Relaxed structures: R-3m RbHoSe2(10-14) on Cmc21 Si2N2O(100)

3 cells of RbHoSe2(10-14) on 4 of Si2N2O(100), with [12-3-1] along [001]; the film is strained by −3.7% and −4.6% in the plane and +1.2% along its normal. The learned potential PET-MAD placed the film on the substrate, for up to three pairs of terminations. DFT then relaxed up to 6 Å on each side of the interface, with the rest of the substrate held and the rest of the film rigid, and the same atoms of each slab alone.

The interface (18 Ho, 80 N, 40 O, 18 Rb, 36 Se and 80 Si atoms), relaxed in r2SCAN+rVV10:
272
Lattice="-9.6977 0 0 -4.8488 -10.9786 0 0 0 56" pbc="T T F"
O -9.358 -9.364 7.543
O -4.509 -9.364 7.543
O -9.358 -3.875 7.543
O -4.509 -3.875 7.543
Si -9.64 -9.102 9.012
Si -4.791 -9.102 9.012
Si -9.64 -3.612 9.012
Si -4.791 -3.612 9.012
N -11.33 -8.914 9.584
N -6.482 -8.914 9.584
Si -12.147 -7.485 9.57
N -8.938 -7.527 9.608
Si -7.298 -7.485 9.57
N -4.09 -7.527 9.608
N -6.482 -3.425 9.584
N -1.633 -3.425 9.584
N -8.938 -2.038 9.608
Si -7.298 -1.996 9.57
N -4.09 -2.038 9.608
Si -2.449 -1.996 9.57
N -11.344 -6.137 10.102
N -6.495 -6.137 10.102
N -6.495 -0.648 10.102
N -1.646 -0.648 10.102
N -13.801 -10.243 10.2
N -8.952 -10.243 10.2
N -8.952 -4.753 10.2
N -4.103 -4.753 10.2
Si -12.135 -10.128 10.502
Si -7.286 -10.128 10.502
Si -9.667 -6.259 10.511
Si -4.818 -6.259 10.511
Si -7.286 -4.639 10.502
Si -2.437 -4.639 10.502
Si -9.667 -0.769 10.511
Si -4.818 -0.769 10.511
O -11.84 -9.833 12.075
O -6.991 -9.833 12.075
O -9.474 -6.658 12.075
O -4.625 -6.658 12.075
O -6.991 -4.344 12.075
O -2.143 -4.344 12.075
O -9.474 -1.169 12.075
O -4.625 -1.169 12.075
Si -12.123 -10.149 13.644
Si -7.274 -10.149 13.644
Si -9.699 -6.319 13.644
Si -4.85 -6.319 13.644
Si -7.274 -4.659 13.644
Si -2.425 -4.659 13.644
Si -9.699 -0.83 13.644
Si -4.85 -0.83 13.644
N -13.797 -10.296 14.007
N -8.949 -10.296 14.007
N -11.373 -6.172 14.007
N -6.524 -6.172 14.007
N -8.949 -4.807 14.007
N -4.1 -4.807 14.007
N -6.524 -0.682 14.007
N -1.675 -0.682 14.007
N -11.373 -8.916 14.583
N -6.524 -8.916 14.583
N -8.948 -7.551 14.583
N -4.1 -7.551 14.583
N -6.524 -3.427 14.583
N -1.675 -3.427 14.583
N -8.948 -2.062 14.583
N -4.1 -2.062 14.583
Si -9.699 -9.064 14.946
Si -4.85 -9.064 14.946
Si -12.123 -7.404 14.946
Si -7.274 -7.404 14.946
Si -9.699 -3.575 14.946
Si -4.85 -3.575 14.946
Si -7.274 -1.915 14.946
Si -2.425 -1.915 14.946
O -9.443 -9.405 16.514
O -4.594 -9.405 16.514
O -11.867 -7.064 16.514
O -7.019 -7.064 16.514
O -9.443 -3.915 16.514
O -4.594 -3.915 16.514
O -7.019 -1.574 16.514
O -2.17 -1.574 16.514
Si -9.699 -9.064 18.081
Si -4.85 -9.064 18.081
Si -12.123 -7.404 18.081
Si -7.274 -7.404 18.081
Si -9.699 -3.575 18.081
Si -4.85 -3.575 18.081
Si -7.274 -1.915 18.081
Si -2.425 -1.915 18.081
N -11.373 -8.916 18.444
N -6.524 -8.916 18.444
N -8.948 -7.551 18.444
N -4.1 -7.551 18.444
N -6.524 -3.427 18.444
N -1.675 -3.427 18.444
N -8.948 -2.062 18.444
N -4.1 -2.062 18.444
N -13.797 -10.296 19.021
N -8.949 -10.296 19.021
N -11.373 -6.172 19.021
N -6.524 -6.172 19.021
N -8.949 -4.807 19.021
N -4.1 -4.807 19.021
N -6.524 -0.682 19.021
N -1.675 -0.682 19.021
Si -12.123 -10.149 19.383
Si -7.274 -10.149 19.383
Si -9.699 -6.319 19.383
Si -4.85 -6.319 19.383
Si -7.274 -4.659 19.383
Si -2.425 -4.659 19.383
Si -9.699 -0.83 19.383
Si -4.85 -0.83 19.383
O -11.867 -9.808 20.951
O -7.019 -9.808 20.951
O -9.443 -6.66 20.951
O -4.594 -6.66 20.951
O -7.019 -4.319 20.951
O -2.17 -4.319 20.951
O -9.443 -1.171 20.951
O -4.594 -1.171 20.951
Si -12.123 -10.149 22.519
Si -7.274 -10.149 22.519
Si -9.699 -6.319 22.519
Si -4.85 -6.319 22.519
Si -7.274 -4.659 22.519
Si -2.425 -4.659 22.519
Si -9.699 -0.83 22.519
Si -4.85 -0.83 22.519
N -13.797 -10.296 22.881
N -8.949 -10.296 22.881
N -11.373 -6.172 22.881
N -6.524 -6.172 22.881
N -8.949 -4.807 22.881
N -4.1 -4.807 22.881
N -6.524 -0.682 22.881
N -1.675 -0.682 22.881
N -11.373 -8.916 23.458
N -6.524 -8.916 23.458
N -8.948 -7.551 23.458
N -4.1 -7.551 23.458
N -6.524 -3.427 23.458
N -1.675 -3.427 23.458
N -8.948 -2.062 23.458
N -4.1 -2.062 23.458
Si -9.699 -9.064 23.82
Si -4.85 -9.064 23.82
Si -12.123 -7.404 23.82
Si -7.274 -7.404 23.82
Si -9.699 -3.575 23.82
Si -4.85 -3.575 23.82
Si -7.274 -1.915 23.82
Si -2.425 -1.915 23.82
O -9.435 -9.426 25.392
O -4.568 -9.369 25.399
O -11.908 -7.096 25.397
O -7.042 -7.061 25.378
O -9.443 -3.884 25.379
O -4.603 -3.937 25.372
O -7.023 -1.567 25.407
O -2.146 -1.556 25.373
Si -7.219 -7.43 26.942
Si -4.857 -3.579 26.939
Si -9.712 -3.49 26.931
Si -2.44 -1.893 26.938
Si -9.715 -9.162 26.971
Si -4.851 -9.112 26.985
Si -12.178 -7.484 26.953
Si -7.247 -1.91 26.997
N -4.121 -2.043 27.241
N -11.385 -8.976 27.298
N -6.536 -8.957 27.277
N -8.922 -7.622 27.319
N -6.52 -3.437 27.338
N -1.681 -3.407 27.294
N -4.115 -7.594 27.439
N -8.93 -2.04 27.358
Si -9.751 -6.24 27.678
N -8.951 -4.819 27.735
N -11.388 -6.196 27.798
N -6.524 -6.168 27.83
N -4.073 -4.815 27.839
N -13.799 -10.326 27.935
N -1.691 -0.665 27.877
N -8.955 -10.317 27.99
N -6.496 -0.721 28.032
Si -7.259 -10.142 28.327
Si -4.878 -6.269 28.304
Si -7.291 -4.668 28.318
Si -2.416 -4.635 28.279
Si -12.118 -10.165 28.355
Si -9.731 -0.854 28.351
Si -4.786 -0.913 28.381
O -2.104 -4.473 29.812
O -11.979 -9.692 29.881
O -7.344 -4.472 29.856
O -9.659 -1.183 29.906
Se -6.837 -9.434 30.449
Se -4.129 -1.651 30.438
Se -4.893 -6.314 30.557
Ho -13.476 -8.798 31.08
Rb -7.318 -2.238 31.087
Ho -1.246 -1.007 31.612
Rb -8.22 -6.224 31.663
Ho -2.803 -4.766 31.759
Rb -9.985 -10.001 32.064
Se -11.652 -7.249 32.531
Se -10.214 -3.479 32.582
Se -13.536 -10.844 32.77
Se -3.995 -4.183 34.335
Se -2.449 -0.48 34.344
Se -5.686 -7.738 34.696
Ho -3.122 -6.79 35.233
Rb -7.183 -4.814 35.238
Ho -1.498 -3.074 35.213
Rb -5.589 -1.305 35.248
Ho -4.831 -10.324 35.299
Rb -8.792 -8.537 35.366
Se -11.893 -9.376 35.628
Se -10.279 -5.674 35.633
Se -8.702 -1.982 35.657
Se -5.001 -10.276 38.155
Se -3.384 -6.617 38.155
Se -1.768 -2.957 38.155
Ho -12.12 -9.248 38.404
Rb -6.463 -7.422 38.406
Ho -10.504 -5.588 38.404
Rb -4.846 -3.762 38.406
Ho -8.888 -1.929 38.404
Rb -3.23 -0.103 38.406
Se -9.54 -8.225 38.655
Se -7.923 -4.566 38.655
Se -6.307 -0.906 38.655
Se -12.245 -9.192 41.281
Se -10.628 -5.532 41.281
Se -9.012 -1.873 41.281
Rb -5.625 -9.997 41.531
Ho -9.666 -8.164 41.53
Rb -4.009 -6.337 41.531
Ho -8.05 -4.504 41.53
Rb -2.393 -2.678 41.531
Ho -6.434 -0.845 41.53
Se -8.702 -10.8 41.78
Se -7.086 -7.141 41.78
Se -5.47 -3.481 41.78
Se -9.772 -8.127 44.439
Se -8.155 -4.467 44.439
Se -6.539 -0.807 44.439
Ho -8.844 -10.732 44.675
Ho -7.227 -7.073 44.675
Ho -5.611 -3.413 44.675
Se -6.215 -9.719 44.821
Rb -12.802 -8.941 44.809
Se -4.599 -6.06 44.821
Rb -11.186 -5.282 44.809
Se -2.983 -2.4 44.821
Rb -9.569 -1.622 44.809
Se -8.88 -10.722 47.584
Ho -6.255 -9.707 47.588
Se -7.263 -7.063 47.584
Ho -4.638 -6.047 47.588
Se -5.647 -3.403 47.584
Ho -3.022 -2.388 47.588
Se -3.802 -8.61 48.203
Se -2.186 -4.95 48.203
Se -0.57 -1.291 48.203
Rb -10.329 -7.857 48.38
Rb -8.713 -4.197 48.38
Rb -7.097 -0.538 48.38

The strained slab of R-3m RbHoSe2(10-14) alone (18 Ho, 18 Rb and 36 Se atoms), relaxed in r2SCAN+rVV10:
72
Lattice="-9.6977 0 0 -4.8488 -10.9786 0 0 0 30.24" pbc="T T F"
Rb -8.252 -2.246 6.737
Rb -11.483 -9.565 6.77
Rb -9.867 -5.905 6.757
Se -8.302 -8.819 6.933
Se -6.686 -5.16 6.931
Se -5.071 -1.501 6.933
Se -4.867 -10.355 7.544
Se -3.25 -6.695 7.544
Se -1.633 -3.035 7.543
Ho -5.864 -7.717 7.552
Ho -4.247 -4.058 7.551
Ho -2.632 -0.398 7.552
Rb -9.019 -8.479 10.32
Se -5.897 -7.706 10.283
Rb -7.401 -4.815 10.317
Se -4.279 -4.048 10.283
Rb -5.788 -1.162 10.319
Se -2.665 -0.388 10.284
Ho -4.9 -10.346 10.44
Ho -3.282 -6.687 10.44
Ho -1.665 -3.027 10.439
Se -12.062 -9.289 10.674
Se -10.445 -5.629 10.674
Se -8.831 -1.968 10.675
Se -5.05 -10.276 13.313
Se -3.433 -6.616 13.313
Se -1.817 -2.956 13.313
Ho -12.169 -9.247 13.562
Rb -6.512 -7.421 13.563
Ho -10.553 -5.588 13.562
Rb -4.896 -3.761 13.563
Ho -8.937 -1.928 13.562
Rb -3.279 -0.102 13.563
Se -9.589 -8.225 13.813
Se -7.973 -4.565 13.813
Se -6.356 -0.905 13.813
Se -12.293 -9.191 16.439
Se -10.677 -5.532 16.439
Se -9.061 -1.872 16.439
Rb -5.674 -9.996 16.689
Ho -9.715 -8.163 16.687
Rb -4.058 -6.336 16.689
Ho -8.099 -4.503 16.687
Rb -2.442 -2.677 16.689
Ho -6.483 -0.844 16.687
Se -8.751 -10.8 16.938
Se -7.135 -7.14 16.938
Se -5.519 -3.481 16.938
Se -9.821 -8.126 19.597
Se -8.204 -4.466 19.597
Se -6.588 -0.807 19.597
Ho -8.893 -10.732 19.833
Ho -7.276 -7.072 19.833
Ho -5.66 -3.413 19.833
Se -6.264 -9.718 19.979
Rb -12.851 -8.94 19.967
Se -4.648 -6.059 19.979
Rb -11.235 -5.281 19.967
Se -3.032 -2.399 19.979
Rb -9.618 -1.621 19.967
Se -8.929 -10.722 22.742
Ho -6.304 -9.706 22.746
Se -7.312 -7.062 22.742
Ho -4.688 -6.046 22.746
Se -5.696 -3.403 22.742
Ho -3.071 -2.387 22.746
Se -3.851 -8.609 23.361
Se -2.235 -4.949 23.361
Se -0.618 -1.29 23.361
Rb -10.378 -7.856 23.538
Rb -8.762 -4.196 23.538
Rb -7.146 -0.537 23.538
